Relaxed structures: Fm-3m CaF2(110) on P-4m2 HgCdTe2(100) [zincblende (110)]

4 cells of CaF2(110) on 3 of HgCdTe2(100), with [1-10] along [011]; the film is strained by +4.6% and +4.0% in the plane and −3.8% along its normal. The learned potential PET-MAD placed the film on the substrate, for up to three pairs of terminations. DFT then relaxed up to 6 Å on each side of the interface, with the rest of the substrate held and the rest of the film rigid, and the same atoms of each slab alone.

The interface (40 Ca, 15 Cd, 80 F, 15 Hg and 30 Te atoms), relaxed in r2SCAN+rVV10:
180
Lattice="4.6089 6.5552 0 -9.2178 6.5552 0 0 0 53.76" pbc="T T F"
Te -2.307 4.779 6.596
Te 2.302 4.779 6.596
Te -2.307 11.334 6.596
Hg -4.61 6.106 7.394
Hg -0.001 6.106 7.394
Hg -4.61 12.661 7.394
Cd -2.302 3.359 9.036
Cd 2.307 3.359 9.036
Cd -2.302 9.914 9.036
Te 0.002 1.704 9.138
Te -4.607 8.259 9.138
Te 0.002 8.259 9.138
Hg 0 0 11.418
Te -2.304 4.909 11.418
Te 2.304 4.909 11.418
Hg -4.609 6.555 11.418
Hg 0 6.555 11.418
Te -2.304 11.464 11.418
Te 0 1.646 13.723
Cd -2.304 3.278 13.723
Cd 2.304 3.278 13.723
Te -4.609 8.201 13.723
Te 0 8.201 13.723
Cd -2.304 9.833 13.723
Hg 0 0 16.027
Te -2.304 4.909 16.027
Te 2.304 4.909 16.027
Hg -4.609 6.555 16.027
Hg 0 6.555 16.027
Te -2.304 11.464 16.027
Te 0 1.646 18.331
Cd -2.304 3.278 18.331
Cd 2.304 3.278 18.331
Te -4.609 8.201 18.331
Te 0 8.201 18.331
Cd -2.304 9.833 18.331
Hg 0 0 20.636
Te -2.304 4.909 20.636
Te 2.304 4.909 20.636
Hg -4.609 6.555 20.636
Hg 0 6.555 20.636
Te -2.304 11.464 20.636
Te 0 1.646 22.94
Cd -2.304 3.278 22.94
Cd 2.304 3.278 22.94
Te -4.609 8.201 22.94
Te 0 8.201 22.94
Cd -2.304 9.833 22.94
Te 2.305 5.066 25.086
Te -6.854 5.01 25.168
Hg -0.171 6.449 25.178
Hg 0.042 0.061 25.283
Hg -4.476 6.693 25.339
Te -2.387 4.749 25.416
Cd -2.371 9.435 26.893
Cd -6.848 9.855 27.199
Te 0.151 1.617 27.613
Cd -2.335 2.8 27.642
Te -0.127 7.972 27.615
Te -4.671 8.136 27.714
F 2.416 4.752 28.826
F -2.584 3.108 29.972
F -7.878 5.717 30.43
Ca -5.502 11.561 30.517
Ca -3.355 5.125 30.617
F -1.186 5.911 30.612
F -3.37 7.439 30.616
Ca -7.948 7.986 30.588
Ca -1.264 8.205 30.592
F -5.319 3.888 30.674
F -6.073 9.281 30.741
F -0.845 0.699 30.857
Ca -2.18 1.931 32.142
F 0.198 2.785 32.131
F 2.241 5.523 32.181
F 0.225 7.63 32.192
Ca -6.793 4.943 32.286
Ca 0.018 5.109 32.344
Ca -4.627 8.331 32.316
F -2.25 4.23 32.423
F -4.598 5.874 32.37
F -6.841 7.347 32.42
F -2.295 9.116 32.387
F -4.437 10.724 32.377
F -1.128 0.995 34.016
Ca 3.481 5.043 34.135
F -1.115 5.98 34.129
Ca 1.176 1.785 34.165
F -3.443 2.622 34.167
F -5.696 4.21 34.2
F 1.139 4.228 34.214
Ca -3.45 5.078 34.212
F -8.09 5.887 34.192
F -3.433 7.504 34.188
Ca -1.087 8.373 34.193
F -5.8 9.187 34.164
Ca -2.29 1.792 36.012
F -0.005 2.627 36.011
F -2.267 4.236 36.011
Ca -6.898 5.069 36.012
Ca 0.015 5.069 36.012
F -4.614 5.905 36.011
F 2.299 5.905 36.011
F -6.876 7.513 36.011
F 0.037 7.513 36.011
Ca -4.594 8.347 36.012
F -2.31 9.182 36.011
F -4.571 10.791 36.011
F -1.115 0.958 37.858
Ca 1.167 1.792 37.858
F -3.462 2.627 37.857
F -5.724 4.236 37.858
F 1.19 4.236 37.858
Ca -3.442 5.069 37.858
Ca 3.471 5.069 37.858
F -8.071 5.905 37.857
F -1.157 5.905 37.857
F -3.419 7.513 37.858
Ca -1.137 8.347 37.858
F -5.766 9.182 37.857
Ca -2.29 1.792 39.705
F -0.005 2.627 39.704
F -2.267 4.236 39.704
Ca -6.898 5.069 39.705
Ca 0.015 5.069 39.705
F -4.614 5.905 39.704
F 2.299 5.905 39.704
F -6.876 7.513 39.704
F 0.037 7.513 39.704
Ca -4.594 8.347 39.705
F -2.31 9.182 39.704
F -4.571 10.791 39.704
F -1.115 0.958 41.551
Ca 1.167 1.792 41.551
F -3.462 2.627 41.55
F -5.724 4.236 41.551
F 1.19 4.236 41.551
Ca -3.442 5.069 41.551
Ca 3.471 5.069 41.551
F -8.071 5.905 41.55
F -1.157 5.905 41.55
F -3.419 7.513 41.551
Ca -1.137 8.347 41.551
F -5.766 9.182 41.55
Ca -2.288 1.793 43.365
F 0.001 2.626 43.408
F -2.265 4.237 43.407
Ca -6.897 5.07 43.365
Ca 0.016 5.07 43.365
F -4.608 5.903 43.408
F 2.306 5.903 43.408
F -6.874 7.515 43.407
F 0.039 7.515 43.407
Ca -4.593 8.348 43.365
F -2.303 9.181 43.408
F -4.57 10.792 43.407
F -1.108 0.953 45.221
F -3.469 2.63 45.222
F -5.717 4.231 45.221
F 1.197 4.231 45.221
F -8.078 5.908 45.222
F -1.165 5.908 45.222
F -3.412 7.508 45.221
F -5.773 9.185 45.222
Ca 1.168 1.789 45.342
Ca -3.441 5.067 45.342
Ca 3.472 5.067 45.342
Ca -1.137 8.345 45.342
Ca -2.286 1.79 46.92
Ca -6.895 5.068 46.92
Ca 0.018 5.068 46.92
Ca -4.591 8.345 46.92
F -0.075 2.682 47.1
F -2.186 4.181 47.1
F -4.684 5.96 47.1
F 2.23 5.96 47.1
F -6.795 7.458 47.1
F 0.119 7.458 47.1
F -2.379 9.237 47.1
F -4.49 10.736 47.1

The strained slab of Fm-3m CaF2(110) alone (40 Ca and 80 F atoms), relaxed in r2SCAN+rVV10:
120
Lattice="4.6089 6.5552 0 -9.2178 6.5552 0 0 0 30.24" pbc="T T F"
F -1.044 0.892 6.819
F -3.54 2.671 6.818
F -5.653 4.17 6.819
F 1.26 4.17 6.819
F -8.149 5.949 6.818
F -1.236 5.949 6.818
F -3.349 7.448 6.819
F -5.845 9.226 6.818
Ca 1.163 1.781 6.979
Ca -3.446 5.059 6.979
Ca 3.467 5.059 6.979
Ca -1.141 8.336 6.979
Ca -2.294 1.782 8.566
Ca -6.903 5.059 8.566
Ca 0.01 5.059 8.566
Ca -4.598 8.337 8.566
F -0.017 2.621 8.679
F -2.266 4.221 8.679
F -4.626 5.899 8.679
F 2.288 5.899 8.679
F -6.875 7.499 8.679
F 0.038 7.499 8.679
F -2.321 9.176 8.679
F -4.571 10.776 8.679
F -1.123 0.949 10.495
Ca 1.161 1.782 10.534
F -3.466 2.617 10.495
F -5.732 4.226 10.495
F 1.181 4.226 10.495
Ca -3.448 5.059 10.534
Ca 3.466 5.059 10.534
F -8.075 5.894 10.495
F -1.162 5.894 10.495
F -3.427 7.504 10.495
Ca -1.143 8.337 10.534
F -5.77 9.172 10.495
F -0.012 2.618 12.35
F -4.621 5.895 12.35
F 2.292 5.895 12.35
F -2.317 9.173 12.35
Ca -2.297 1.782 12.351
F -2.274 4.226 12.35
Ca -6.906 5.06 12.351
Ca 0.008 5.06 12.351
F -6.883 7.504 12.35
F 0.03 7.504 12.35
Ca -4.601 8.337 12.351
F -4.579 10.781 12.35
F -1.122 0.949 14.197
Ca 1.16 1.782 14.197
F -3.469 2.618 14.196
F -5.731 4.226 14.197
F 1.183 4.226 14.197
Ca -3.449 5.06 14.197
Ca 3.464 5.06 14.197
F -8.078 5.895 14.196
F -1.164 5.895 14.196
F -3.426 7.504 14.197
Ca -1.144 8.337 14.197
F -5.773 9.173 14.196
Ca -2.297 1.782 16.044
F -0.012 2.618 16.043
F -2.274 4.226 16.043
Ca -6.906 5.06 16.044
Ca 0.008 5.06 16.044
F -4.621 5.895 16.043
F 2.292 5.895 16.043
F -6.883 7.504 16.043
F 0.03 7.504 16.043
Ca -4.601 8.337 16.044
F -2.317 9.173 16.043
F -4.579 10.781 16.043
F -1.122 0.949 17.89
Ca 1.16 1.782 17.89
F -3.469 2.618 17.889
F -5.731 4.226 17.89
F 1.183 4.226 17.89
Ca -3.449 5.06 17.89
Ca 3.464 5.06 17.89
F -8.078 5.895 17.889
F -1.164 5.895 17.889
F -3.426 7.504 17.89
Ca -1.144 8.337 17.89
F -5.773 9.173 17.889
Ca -2.295 1.783 19.704
F -0.006 2.616 19.747
F -2.272 4.228 19.746
Ca -6.904 5.061 19.704
Ca 0.009 5.061 19.704
F -4.615 5.894 19.747
F 2.299 5.894 19.747
F -6.881 7.505 19.746
F 0.032 7.505 19.746
Ca -4.6 8.338 19.704
F -2.31 9.171 19.747
F -4.577 10.783 19.746
F -1.115 0.943 21.559
F -3.476 2.621 21.561
F -5.724 4.221 21.559
F 1.19 4.221 21.559
F -8.085 5.898 21.561
F -1.172 5.898 21.561
F -3.419 7.498 21.559
F -5.781 9.176 21.561
Ca 1.16 1.78 21.681
Ca -3.448 5.057 21.681
Ca 3.465 5.057 21.681
Ca -1.144 8.335 21.681
Ca -2.293 1.78 23.259
Ca -6.902 5.058 23.259
Ca 0.011 5.058 23.259
Ca -4.598 8.336 23.259
F -0.082 2.672 23.439
F -2.193 4.171 23.439
F -4.691 5.95 23.439
F 2.222 5.95 23.439
F -6.802 7.449 23.439
F 0.112 7.449 23.439
F -2.386 9.228 23.439
F -4.497 10.726 23.439

The interface (40 Ca, 15 Cd, 80 F, 15 Hg and 30 Te atoms), relaxed in r2SCAN+rVV10:
180
Lattice="4.6089 6.5552 0 -9.2178 6.5552 0 0 0 53.76" pbc="T T F"
Te 0.003 1.511 6.586
Te -4.606 8.066 6.586
Te 0.003 8.066 6.586
Cd -2.301 2.846 7.406
Cd -6.91 9.401 7.406
Cd -2.301 9.401 7.406
Hg 0.003 0.12 9.009
Hg -4.606 6.675 9.009
Hg 0.003 6.675 9.009
Te -6.912 4.975 9.177
Te -2.304 4.975 9.177
Te 2.305 4.975 9.177
Te 0 1.646 11.431
Cd -2.304 3.278 11.431
Cd 2.304 3.278 11.431
Te -4.609 8.201 11.431
Te 0 8.201 11.431
Cd -2.304 9.833 11.431
Hg 0 0 13.736
Te -2.304 4.909 13.736
Te 2.304 4.909 13.736
Hg -4.609 6.555 13.736
Hg 0 6.555 13.736
Te -2.304 11.464 13.736
Te 0 1.646 16.04
Cd -2.304 3.278 16.04
Cd 2.304 3.278 16.04
Te -4.609 8.201 16.04
Te 0 8.201 16.04
Cd -2.304 9.833 16.04
Hg 0 0 18.345
Te -2.304 4.909 18.345
Te 2.304 4.909 18.345
Hg -4.609 6.555 18.345
Hg 0 6.555 18.345
Te -2.304 11.464 18.345
Te 0 1.646 20.649
Cd -2.304 3.278 20.649
Cd 2.304 3.278 20.649
Te -4.609 8.201 20.649
Te 0 8.201 20.649
Cd -2.304 9.833 20.649
Hg 0 0 22.953
Te -2.304 4.909 22.953
Te 2.304 4.909 22.953
Hg -4.609 6.555 22.953
Hg 0 6.555 22.953
Te -2.304 11.464 22.953
Te -0.011 1.662 25.23
Te -0.022 8.248 25.244
Te -4.599 8.277 25.202
Cd -2.31 3.317 25.285
Cd 2.288 3.317 25.298
Cd -2.308 9.948 25.377
Hg 0.011 6.094 26.995
Hg -4.695 6.154 26.982
Hg -4.608 12.61 26.967
Te -2.36 4.803 27.648
Te 2.294 4.732 27.7
Te -2.3 11.33 27.836
F 0.818 2.247 30.541
F -3.806 5.55 30.538
F -6.249 7.329 30.528
F 0.645 7.284 30.454
F -1.466 8.81 30.545
F 3.189 5.609 30.614
F -3.993 10.567 30.562
Ca -3.868 3.147 30.69
F -1.668 4.055 30.686
Ca -8.465 6.45 30.725
Ca -1.562 6.43 30.714
Ca -6.182 9.694 30.693
Ca -0.395 3.142 32.326
Ca -5.021 6.427 32.299
Ca 1.89 6.44 32.303
Ca -2.722 9.7 32.295
F -0.416 0.739 32.449
F -2.719 2.272 32.401
F -5.044 3.983 32.402
F 1.861 3.987 32.397
F -7.286 5.585 32.406
F -0.358 5.631 32.427
F -2.749 7.266 32.411
F -5.001 8.857 32.416
F 0.779 2.324 34.246
F -1.58 3.976 34.217
F -3.847 5.591 34.226
F 3.06 5.593 34.222
F -6.191 7.255 34.229
F 0.719 7.271 34.249
F -1.549 8.873 34.223
F -3.885 10.542 34.224
Ca -3.871 3.145 34.259
Ca -8.472 6.425 34.269
Ca -1.562 6.431 34.265
Ca -6.171 9.708 34.26
F -0.43 0.708 36.081
F -2.692 2.316 36.081
Ca -0.411 3.15 36.082
F -5.039 3.985 36.081
F 1.874 3.985 36.081
F -7.301 5.594 36.081
F -0.388 5.594 36.081
Ca -5.019 6.428 36.082
Ca 1.894 6.428 36.082
F -2.735 7.263 36.081
F -4.997 8.871 36.081
Ca -2.715 9.705 36.082
F 0.764 2.316 37.928
Ca -3.867 3.15 37.928
F -1.583 3.985 37.927
F -3.845 5.594 37.928
F 3.069 5.594 37.928
Ca -8.476 6.428 37.928
Ca -1.563 6.428 37.928
F -6.191 7.263 37.927
F 0.722 7.263 37.927
F -1.54 8.871 37.928
Ca -6.172 9.705 37.928
F -3.887 10.54 37.927
F -0.43 0.708 39.774
F -2.692 2.316 39.775
Ca -0.411 3.15 39.775
F -5.039 3.985 39.774
F 1.874 3.985 39.774
F -7.301 5.594 39.775
F -0.388 5.594 39.775
Ca -5.019 6.428 39.775
Ca 1.894 6.428 39.775
F -2.735 7.263 39.774
F -4.997 8.871 39.775
Ca -2.715 9.705 39.775
F 0.764 2.316 41.621
Ca -3.867 3.15 41.621
F -1.583 3.985 41.62
F -3.845 5.594 41.621
F 3.069 5.594 41.621
Ca -8.476 6.428 41.621
Ca -1.563 6.428 41.621
F -6.191 7.263 41.62
F 0.722 7.263 41.62
F -1.54 8.871 41.621
Ca -6.172 9.705 41.621
F -3.887 10.54 41.62
Ca -0.409 3.151 43.435
Ca -5.018 6.428 43.435
Ca 1.895 6.428 43.435
Ca -2.713 9.706 43.435
F -0.424 0.706 43.478
F -2.69 2.318 43.477
F -5.033 3.984 43.478
F 1.881 3.984 43.478
F -7.299 5.595 43.477
F -0.386 5.595 43.477
F -2.728 7.261 43.478
F -4.995 8.873 43.477
F 0.771 2.311 45.291
F -1.59 3.988 45.292
F -3.837 5.588 45.291
F 3.076 5.588 45.291
F -6.199 7.266 45.292
F 0.715 7.266 45.292
F -1.533 8.866 45.291
F -3.894 10.543 45.292
Ca -3.867 3.147 45.412
Ca -8.476 6.425 45.412
Ca -1.562 6.425 45.412
Ca -6.171 9.703 45.412
Ca -0.407 3.148 46.99
Ca -5.016 6.426 46.99
Ca 1.897 6.426 46.99
Ca -2.711 9.703 46.99
F -0.5 0.762 47.17
F -2.611 2.261 47.17
F -5.109 4.04 47.17
F 1.804 4.04 47.17
F -7.22 5.539 47.17
F -0.307 5.539 47.17
F -2.805 7.318 47.17
F -4.915 8.816 47.17
